Relaxed structures from a DFT study of atomic H adsorbed on Ru(0001) precovered with 1.3 dmpd per nm²

They can include metastable forms and reference structures, such as a clean host or a free molecule. Learned potentials proposed many of the starting structures, and made any amorphous part.

A slab (C14H23Ru100), relaxed in rev-vdW-DF2 with the first 50 atoms held:
137
Lattice="13.5531 0 0 -6.7765 11.7373 0 0 0 25" pbc="T T F"
Ru 0 1.565 6
Ru 2.711 1.565 6
Ru 5.421 1.565 6
Ru 8.132 1.565 6
Ru 10.842 1.565 6
Ru -1.355 3.912 6
Ru 1.355 3.912 6
Ru 4.066 3.912 6
Ru 6.777 3.912 6
Ru 9.487 3.912 6
Ru -2.711 6.26 6
Ru 0 6.26 6
Ru 2.711 6.26 6
Ru 5.421 6.26 6
Ru 8.132 6.26 6
Ru -4.066 8.607 6
Ru -1.355 8.607 6
Ru 1.355 8.607 6
Ru 4.066 8.607 6
Ru 6.776 8.607 6
Ru -5.421 10.955 6
Ru -2.711 10.955 6
Ru 0 10.955 6
Ru 2.711 10.955 6
Ru 5.421 10.955 6
Ru 1.355 0.782 8.138
Ru 4.066 0.782 8.138
Ru 6.777 0.782 8.138
Ru 9.487 0.782 8.138
Ru 12.198 0.782 8.138
Ru 0 3.13 8.138
Ru 2.711 3.13 8.138
Ru 5.421 3.13 8.138
Ru 8.132 3.13 8.138
Ru 10.843 3.13 8.138
Ru -1.355 5.477 8.138
Ru 1.355 5.477 8.138
Ru 4.066 5.477 8.138
Ru 6.777 5.477 8.138
Ru 9.487 5.477 8.138
Ru -2.711 7.825 8.138
Ru 0 7.825 8.138
Ru 2.711 7.825 8.138
Ru 5.421 7.825 8.138
Ru 8.132 7.825 8.138
Ru -4.066 10.172 8.138
Ru -1.355 10.172 8.138
Ru 1.355 10.172 8.138
Ru 4.066 10.172 8.138
Ru 6.777 10.172 8.138
Ru 10.845 1.561 10.249
Ru 4.073 3.903 10.23
Ru -0.009 6.259 10.249
Ru -0.002 10.95 10.222
Ru -0.001 1.568 10.274
Ru 2.706 1.557 10.283
Ru 5.433 1.567 10.275
Ru 8.128 1.557 10.266
Ru -1.355 3.923 10.28
Ru 1.357 3.924 10.279
Ru 6.772 3.914 10.274
Ru 9.485 3.912 10.285
Ru -2.714 6.263 10.273
Ru 2.721 6.257 10.264
Ru 5.42 6.261 10.269
Ru 8.134 6.263 10.278
Ru -4.07 8.603 10.263
Ru -1.366 8.618 10.277
Ru 1.363 8.597 10.29
Ru 4.066 8.613 10.276
Ru 6.779 8.607 10.279
Ru -5.422 10.956 10.273
Ru -2.703 10.955 10.278
Ru 2.712 10.969 10.278
Ru 5.423 10.96 10.278
Ru 4.056 0.781 12.338
Ru 0.03 3.108 12.319
Ru 2.71 3.117 12.341
Ru 5.429 3.146 12.333
Ru 8.108 3.171 12.346
Ru 6.811 5.491 12.328
Ru 9.49 5.483 12.335
Ru 5.448 7.848 12.329
Ru 8.129 7.821 12.338
Ru -2.746 7.859 12.323
Ru 2.739 7.861 12.348
Ru 4.081 10.13 12.332
Ru -1.363 10.158 12.343
Ru 1.368 10.155 12.336
Ru 6.771 10.165 12.336
Ru 1.34 0.793 12.352
Ru 6.751 0.79 12.427
Ru 12.239 0.766 12.364
Ru 10.865 3.162 12.363
Ru -1.398 5.47 12.362
Ru 4.1 5.484 12.419
Ru -0.032 7.839 12.351
Ru -4.066 10.157 12.354
Ru 9.53 0.777 12.471
Ru 1.316 5.479 12.461
H 2.72 0.002 13.429
C 10.846 1.604 14.088
C -0.013 6.326 14.081
C 0.167 11.115 14.125
C 3.891 4.127 14.154
H 10.809 2.724 14.336
H 2.977 3.462 14.288
C 2.439 6.182 14.343
H 0.019 7.457 14.304
H 1.083 10.442 14.263
H 11.836 1.203 14.442
C 8.405 1.427 14.371
C 7.103 0.77 14.546
H 8.362 2.536 14.517
C 3.742 5.532 14.529
H -0.992 5.936 14.466
H 2.478 7.298 14.474
C 9.705 0.822 14.583
H 4.764 3.617 14.595
C 1.144 5.573 14.58
H -0.709 10.594 14.564
H 0.085 3.798 15.215
H 4.039 10.807 15.193
H 5.1 1.054 15.33
H 5.754 5.769 15.294
H 4.791 7.264 15.287
C 6.137 1.358 15.541
H 6.194 2.458 15.533
C 4.743 6.176 15.454
C 3.203 11.434 15.547
C 0.89 4.464 15.569
H 2.334 10.787 15.715
H 1.776 3.854 15.775
H 10.267 0.124 16.525
H 0.565 4.908 16.528
H 4.458 6.004 16.51
H 6.396 1.024 16.564

A slab (C14H23Ru100), relaxed in rev-vdW-DF2 with the first 50 atoms held:
137
Lattice="13.5531 0 0 -6.7765 11.7373 0 0 0 25" pbc="T T F"
Ru 0 1.565 6
Ru 2.711 1.565 6
Ru 5.421 1.565 6
Ru 8.132 1.565 6
Ru 10.842 1.565 6
Ru -1.355 3.912 6
Ru 1.355 3.912 6
Ru 4.066 3.912 6
Ru 6.777 3.912 6
Ru 9.487 3.912 6
Ru -2.711 6.26 6
Ru 0 6.26 6
Ru 2.711 6.26 6
Ru 5.421 6.26 6
Ru 8.132 6.26 6
Ru -4.066 8.607 6
Ru -1.355 8.607 6
Ru 1.355 8.607 6
Ru 4.066 8.607 6
Ru 6.776 8.607 6
Ru -5.421 10.955 6
Ru -2.711 10.955 6
Ru 0 10.955 6
Ru 2.711 10.955 6
Ru 5.421 10.955 6
Ru 1.355 0.782 8.138
Ru 4.066 0.782 8.138
Ru 6.777 0.782 8.138
Ru 9.487 0.782 8.138
Ru 12.198 0.782 8.138
Ru 0 3.13 8.138
Ru 2.711 3.13 8.138
Ru 5.421 3.13 8.138
Ru 8.132 3.13 8.138
Ru 10.843 3.13 8.138
Ru -1.355 5.477 8.138
Ru 1.355 5.477 8.138
Ru 4.066 5.477 8.138
Ru 6.777 5.477 8.138
Ru 9.487 5.477 8.138
Ru -2.711 7.825 8.138
Ru 0 7.825 8.138
Ru 2.711 7.825 8.138
Ru 5.421 7.825 8.138
Ru 8.132 7.825 8.138
Ru -4.066 10.172 8.138
Ru -1.355 10.172 8.138
Ru 1.355 10.172 8.138
Ru 4.066 10.172 8.138
Ru 6.777 10.172 8.138
Ru 2.715 1.562 10.246
Ru 2.717 6.265 10.23
Ru 0 1.564 10.284
Ru 5.417 1.556 10.278
Ru 8.135 1.559 10.28
Ru 10.841 1.56 10.275
Ru -1.364 3.913 10.265
Ru 1.36 3.921 10.265
Ru 4.055 3.905 10.275
Ru 6.771 3.905 10.274
Ru 9.489 3.909 10.267
Ru 0.003 6.249 10.274
Ru -2.718 6.262 10.278
Ru 5.431 6.262 10.274
Ru 8.127 6.262 10.264
Ru -4.061 8.6 10.254
Ru -1.359 8.607 10.288
Ru 1.357 8.602 10.27
Ru 4.062 8.608 10.279
Ru 6.777 8.609 10.275
Ru -5.421 10.953 10.272
Ru -2.704 10.955 10.277
Ru 0.001 10.952 10.272
Ru 2.711 10.956 10.274
Ru 5.417 10.952 10.271
Ru 6.769 0.786 12.334
Ru 12.202 0.783 12.333
Ru -0.052 3.136 12.342
Ru 5.441 3.114 12.323
Ru 8.126 3.088 12.346
Ru 10.879 3.099 12.331
Ru 6.745 5.439 12.344
Ru -1.354 5.467 12.324
Ru 4.095 5.478 12.34
Ru -2.655 7.819 12.35
Ru -0.028 7.832 12.326
Ru 2.709 7.836 12.349
Ru 5.393 7.84 12.32
Ru -4.059 10.158 12.345
Ru -1.335 10.175 12.335
Ru 6.76 10.202 12.349
Ru 4.102 0.745 12.361
Ru 1.334 0.776 12.354
Ru 9.494 0.797 12.368
Ru 9.49 5.438 12.413
Ru 1.339 5.492 12.43
Ru 8.083 7.848 12.447
Ru 4.08 10.146 12.36
Ru 1.333 10.155 12.363
Ru 2.74 3.095 12.473
H 2.709 10.953 13.406
C 2.682 1.549 14.096
C 8.17 4.848 14.138
C 2.687 6.054 14.114
C -5.345 9.354 14.125
H 1.684 1.041 14.336
H 7.137 5.304 14.285
H 3.732 5.606 14.257
H -4.333 9.838 14.343
C 1.639 3.765 14.382
C 9.255 7.121 14.362
H 3.514 0.883 14.451
H 0.654 3.258 14.537
C 1.567 5.221 14.549
C 9.308 5.67 14.538
H -3.312 7.628 14.519
H 7.401 10.011 14.524
C 2.806 2.93 14.584
H 8.159 3.829 14.579
H 2.697 7.077 14.55
C 8.089 7.959 14.568
H 4.885 2.824 15.167
H 10.553 4.046 15.25
H 6.018 8.059 15.178
H 0.333 6.827 15.32
H -2.28 5.673 15.399
C 3.934 3.251 15.53
C 10.338 5.102 15.475
H -0.358 5.19 15.498
C 0.572 5.774 15.533
C 6.974 7.635 15.531
H 4.073 4.328 15.684
H 6.837 6.56 15.696
H 3.717 2.801 16.516
H 9.982 5.172 16.521
H 7.205 8.091 16.511
H 0.974 5.705 16.561

A slab (C14H23Ru100), relaxed in rev-vdW-DF2 with the first 50 atoms held:
137
Lattice="13.5531 0 0 -6.7765 11.7373 0 0 0 25" pbc="T T F"
Ru 0 1.565 6
Ru 2.711 1.565 6
Ru 5.421 1.565 6
Ru 8.132 1.565 6
Ru 10.842 1.565 6
Ru -1.355 3.912 6
Ru 1.355 3.912 6
Ru 4.066 3.912 6
Ru 6.777 3.912 6
Ru 9.487 3.912 6
Ru -2.711 6.26 6
Ru 0 6.26 6
Ru 2.711 6.26 6
Ru 5.421 6.26 6
Ru 8.132 6.26 6
Ru -4.066 8.607 6
Ru -1.355 8.607 6
Ru 1.355 8.607 6
Ru 4.066 8.607 6
Ru 6.776 8.607 6
Ru -5.421 10.955 6
Ru -2.711 10.955 6
Ru 0 10.955 6
Ru 2.711 10.955 6
Ru 5.421 10.955 6
Ru 1.355 0.782 8.138
Ru 4.066 0.782 8.138
Ru 6.777 0.782 8.138
Ru 9.487 0.782 8.138
Ru 12.198 0.782 8.138
Ru 0 3.13 8.138
Ru 2.711 3.13 8.138
Ru 5.421 3.13 8.138
Ru 8.132 3.13 8.138
Ru 10.843 3.13 8.138
Ru -1.355 5.477 8.138
Ru 1.355 5.477 8.138
Ru 4.066 5.477 8.138
Ru 6.777 5.477 8.138
Ru 9.487 5.477 8.138
Ru -2.711 7.825 8.138
Ru 0 7.825 8.138
Ru 2.711 7.825 8.138
Ru 5.421 7.825 8.138
Ru 8.132 7.825 8.138
Ru -4.066 10.172 8.138
Ru -1.355 10.172 8.138
Ru 1.355 10.172 8.138
Ru 4.066 10.172 8.138
Ru 6.777 10.172 8.138
Ru -2.707 6.261 10.248
Ru -2.707 10.959 10.225
Ru 5.434 10.954 10.232
Ru 0.005 1.577 10.281
Ru 2.714 1.559 10.276
Ru 5.406 1.568 10.28
Ru 8.128 1.575 10.25
Ru 10.834 1.556 10.28
Ru -1.354 3.909 10.275
Ru 1.354 3.909 10.264
Ru 4.063 3.917 10.267
Ru 6.774 3.913 10.271
Ru 9.477 3.906 10.279
Ru -0.004 6.256 10.281
Ru 2.714 6.257 10.284
Ru 5.421 6.258 10.275
Ru 8.133 6.263 10.283
Ru -4.062 8.616 10.266
Ru -1.37 8.603 10.28
Ru 1.35 8.604 10.28
Ru 4.069 8.609 10.266
Ru 6.772 8.609 10.274
Ru -5.418 10.95 10.278
Ru 2.719 10.949 10.262
Ru 0.01 10.956 10.288
Ru 1.354 0.809 12.322
Ru 4.06 0.803 12.347
Ru 12.22 0.799 12.348
Ru -0.004 3.133 12.334
Ru 2.708 3.129 12.334
Ru 5.373 3.148 12.323
Ru 10.88 3.117 12.318
Ru 4.084 5.473 12.338
Ru 6.774 5.473 12.333
Ru 0.028 7.843 12.347
Ru 2.721 7.799 12.344
Ru 5.428 7.785 12.329
Ru 8.084 7.825 12.348
Ru 1.338 10.145 12.344
Ru -1.33 10.175 12.336
Ru 6.77 10.156 12.334
Ru 6.751 0.803 12.352
Ru 8.116 3.173 12.363
Ru -1.337 5.441 12.362
Ru 9.471 5.443 12.361
Ru 1.364 5.452 12.353
Ru 4.076 10.143 12.413
Ru -4.088 10.193 12.428
Ru 9.466 0.814 12.464
Ru -2.687 7.789 12.474
H 1.37 7.029 13.434
C 8.073 1.552 14.084
C -2.748 6.239 14.093
C -2.766 10.731 14.126
C 5.155 11.009 14.145
H 12.055 0.396 14.286
H 7.11 0.959 14.306
H 9.817 5.712 14.338
H -1.727 10.272 14.262
C 2.649 11.239 14.345
H -1.906 5.581 14.446
C -3.815 8.443 14.368
H 7.92 2.595 14.469
H 8.754 7.926 14.514
C -3.893 9.899 14.545
C 3.866 10.435 14.525
H 1.703 10.647 14.479
H 4.026 0.012 14.567
C 9.304 0.927 14.582
C -2.643 7.618 14.589
H 6.033 10.506 14.587
H 10.325 2.73 15.206
H -0.58 7.527 15.236
H 4.672 8.58 15.295
H 2.897 8.666 15.307
H -5.138 11.495 15.324
C 3.817 9.253 15.459
H 7.743 9.848 15.532
C -4.885 10.445 15.539
C 10.141 1.704 15.567
C -1.544 7.944 15.568
H -1.417 9.021 15.73
H 11.109 1.235 15.777
H 9.593 1.775 16.524
H -1.792 7.491 16.545
H 3.834 9.594 16.512
H -4.467 10.39 16.562

A slab (C14H23Ru100), relaxed in rev-vdW-DF2 with the first 50 atoms held:
137
Lattice="13.5531 0 0 -6.7765 11.7373 0 0 0 25" pbc="T T F"
Ru 0 1.565 6
Ru 2.711 1.565 6
Ru 5.421 1.565 6
Ru 8.132 1.565 6
Ru 10.842 1.565 6
Ru -1.355 3.912 6
Ru 1.355 3.912 6
Ru 4.066 3.912 6
Ru 6.777 3.912 6
Ru 9.487 3.912 6
Ru -2.711 6.26 6
Ru 0 6.26 6
Ru 2.711 6.26 6
Ru 5.421 6.26 6
Ru 8.132 6.26 6
Ru -4.066 8.607 6
Ru -1.355 8.607 6
Ru 1.355 8.607 6
Ru 4.066 8.607 6
Ru 6.776 8.607 6
Ru -5.421 10.955 6
Ru -2.711 10.955 6
Ru 0 10.955 6
Ru 2.711 10.955 6
Ru 5.421 10.955 6
Ru 1.355 0.782 8.138
Ru 4.066 0.782 8.138
Ru 6.777 0.782 8.138
Ru 9.487 0.782 8.138
Ru 12.198 0.782 8.138
Ru 0 3.13 8.138
Ru 2.711 3.13 8.138
Ru 5.421 3.13 8.138
Ru 8.132 3.13 8.138
Ru 10.843 3.13 8.138
Ru -1.355 5.477 8.138
Ru 1.355 5.477 8.138
Ru 4.066 5.477 8.138
Ru 6.777 5.477 8.138
Ru 9.487 5.477 8.138
Ru -2.711 7.825 8.138
Ru 0 7.825 8.138
Ru 2.711 7.825 8.138
Ru 5.421 7.825 8.138
Ru 8.132 7.825 8.138
Ru -4.066 10.172 8.138
Ru -1.355 10.172 8.138
Ru 1.355 10.172 8.138
Ru 4.066 10.172 8.138
Ru 6.777 10.172 8.138
Ru 5.425 1.562 10.245
Ru 5.427 6.264 10.229
Ru 0 1.559 10.276
Ru 2.711 1.564 10.282
Ru 8.127 1.556 10.272
Ru 10.847 1.558 10.283
Ru -1.354 3.907 10.267
Ru 1.347 3.911 10.268
Ru 4.069 3.921 10.264
Ru 6.766 3.905 10.276
Ru 9.483 3.904 10.272
Ru -2.715 6.264 10.265
Ru -0.008 6.261 10.28
Ru 2.714 6.25 10.275
Ru 8.141 6.264 10.275
Ru -4.067 8.61 10.277
Ru -1.35 8.6 10.254
Ru 1.352 8.606 10.289
Ru 4.069 8.601 10.276
Ru 6.774 8.607 10.281
Ru 2.713 10.95 10.272
Ru -5.426 10.952 10.27
Ru -2.713 10.953 10.272
Ru 0.009 10.954 10.274
Ru 5.421 10.952 10.27
Ru 1.346 0.775 12.332
Ru 0.044 3.112 12.333
Ru 2.661 3.132 12.344
Ru 8.142 3.122 12.319
Ru 9.461 5.437 12.341
Ru 1.356 5.468 12.324
Ru 6.806 5.479 12.341
Ru 2.677 7.828 12.33
Ru 8.106 7.836 12.324
Ru -1.349 10.162 12.341
Ru 1.376 10.175 12.336
Ru 4.065 10.155 12.334
Ru 6.769 10.162 12.331
Ru 6.814 0.746 12.356
Ru 4.046 0.779 12.352
Ru 9.47 0.765 12.364
Ru 12.23 0.754 12.368
Ru 10.833 3.102 12.368
Ru -1.355 5.435 12.415
Ru 4.05 5.493 12.429
Ru 0.05 7.819 12.352
Ru 5.422 7.848 12.355
Ru -2.757 7.851 12.444
Ru -4.08 10.204 12.354
Ru 5.452 3.094 12.472
H 10.853 1.499 13.422
C 5.39 1.545 14.098
C 5.393 6.055 14.113
C -2.64 9.385 14.115
C -2.672 4.89 14.168
H 4.39 1.039 14.336
H 9.854 5.361 14.293
H 6.441 5.609 14.255
H -1.629 9.874 14.335
C 4.349 3.763 14.377
C -1.582 7.16 14.354
H 6.22 0.878 14.454
H 3.364 3.255 14.534
C 4.277 5.219 14.548
C -1.528 5.711 14.541
H -0.596 7.671 14.505
H -3.448 10.041 14.516
C 5.516 2.926 14.583
H 10.86 3.887 14.632
H 5.402 7.077 14.552
C -2.749 7.992 14.567
H 7.595 2.818 15.164
H 8.73 8.066 15.176
H -0.277 4.095 15.267
H 3.034 6.817 15.323
H 0.441 5.726 15.392
C 6.645 3.249 15.526
C -0.493 5.154 15.479
H 2.354 5.175 15.501
C 3.28 5.765 15.533
C -3.858 7.67 15.538
H 6.788 4.326 15.675
H 9.579 6.597 15.729
H 6.428 2.804 16.515
H -0.843 5.236 16.526
H -3.638 8.155 16.506
H 3.685 5.699 16.561
